Relaxed crystal structures

MgTa2N4 (P-3m1), relaxed in r2SCAN:
{"group": "P-3m1", "cell": {"a": 3.109, "c": 10.465}, "sites": [["Mg", "1a", 0, 0, 0], ["Ta", "2d", "1/3", "2/3", 0.2519], ["N", "2c", 0, 0, 0.336], ["N", "2d", "1/3", "2/3", 0.8726]]}

MgTa2N4 (P2/c), relaxed in r2SCAN:
{"group": "P2/c", "cell": {"a": 5.482, "b": 5.931, "c": 5.51, "beta": 114.74}, "sites": [["Mg", "2e", 0, 0.126, 0.25], ["Ta", "2e", 0, 0.6198, 0.25], ["Ta", "2f", 0.5, 0.1367, 0.75], ["N", "4g", 0.7834, 0.6318, 0.4791], ["N", "4g", 0.2672, 0.1193, 0.9718]]}

MgTa2N4 (P4122), relaxed in r2SCAN:
{"group": "P4_122", "cell": {"a": 6.184, "c": 8.694}, "sites": [["Mg", "4a", 0, 0.2401, 0], ["Ta", "4b", 0.5, 0.2254, 0], ["Ta", "4c", 0.2568, 0.2568, 0.375], ["N", "8d", 0.9919, 0.2608, 0.2548], ["N", "8d", 0.5099, 0.2613, 0.238]]}

MgTa2N4 (P2/c), relaxed in r2SCAN:
{"group": "P2/c", "cell": {"a": 5.408, "b": 6.19, "c": 5.361, "beta": 108.8}, "sites": [["Mg", "2e", 0, 0.1417, 0.25], ["Ta", "2f", 0.5, 0.3934, 0.25], ["Ta", "2f", 0.5, 0.8811, 0.25], ["N", "4g", 0.2758, 0.1126, 0.0157], ["N", "4g", 0.2945, 0.6288, 0.0094]]}

MgTa2N4 (P63mc), relaxed in r2SCAN:
{"group": "P6_3mc", "cell": {"a": 6.196, "c": 10.073}, "sites": [["Mg", "2b", "1/3", "2/3", 0.94], ["Mg", "2a", 0, 0, 0.5363], ["Ta", "2b", "1/3", "2/3", 0.5457], ["Ta", "6c", 0.1726, 0.8274, 0.2631], ["N", "2a", 0, 0, 0.3461], ["N", "2b", "1/3", "2/3", 0.1478], ["N", "6c", 0.4815, 0.5185, 0.3771], ["N", "6c", 0.1681, 0.8319, 0.6379]]}

MgTa2N4 (Pnma), relaxed in r2SCAN:
{"group": "Pnma", "cell": {"a": 9.448, "b": 3.06, "c": 10.82}, "sites": [["Mg", "4c", 0.7481, 0.25, 0.648], ["Ta", "4c", 0.4179, 0.25, 0.1046], ["Ta", "4c", 0.433, 0.25, 0.6132], ["N", "4c", 0.1985, 0.25, 0.1695], ["N", "4c", 0.1214, 0.25, 0.4677], ["N", "4c", 0.5444, 0.25, 0.7818], ["N", "4c", 0.4147, 0.25, 0.4281]]}

MgTa2N4 (Cm), relaxed in r2SCAN:
{"group": "Cm", "cell": {"a": 10.098, "b": 3.065, "c": 5.466, "beta": 104.17}, "sites": [["Mg", "2a", 0.368, 0, 0.6], ["Ta", "2a", 0.9159, 0, 0.1609], ["Ta", "2a", 0.1407, 0, 0.8468], ["N", "2a", 0.0016, 0, 0.5166], ["N", "2a", 0.2935, 0, 0.1997], ["N", "2a", 0.7557, 0, 0.7632], ["N", "2a", 0.5238, 0, -0.01]]}

MgTa2N4 (I-42d), relaxed in r2SCAN:
{"group": "I-42d", "cell": {"a": 6.256, "c": 8.722}, "sites": [["Mg", "4a", 0, 0, 0], ["Ta", "8d", 0.4723, 0.25, 0.125], ["N", "16e", 0.0008, 0.7261, 0.8628]]}

MgTa2N4 (P41212), relaxed in r2SCAN:
{"group": "P4_12_12", "cell": {"a": 6.233, "c": 8.792}, "sites": [["Mg", "4a", 0.7481, 0.7481, 0], ["Ta", "8b", 0.2509, 0.0217, 0.1292], ["N", "8b", 0.2479, 0.0245, 0.8893], ["N", "8b", 0.2481, 0.4774, 0.8866]]}

MgTa2N4 (P212121), relaxed in r2SCAN:
{"group": "P2_12_12_1", "cell": {"a": 6.26, "b": 6.26, "c": 8.742}, "sites": [["Mg", "4a", 0.4932, 0.755, 0.6251], ["Ta", "4a", 0.0266, 0.0137, 0.7537], ["Ta", "4a", 0.7688, 0.2236, 0.4982], ["N", "4a", 0.9979, 0.0164, 0.514], ["N", "4a", 0.9998, 0.4707, 0.5118], ["N", "4a", 0.7806, 0.2445, 0.7368], ["N", "4a", 0.2345, 0.2432, 0.738]]}
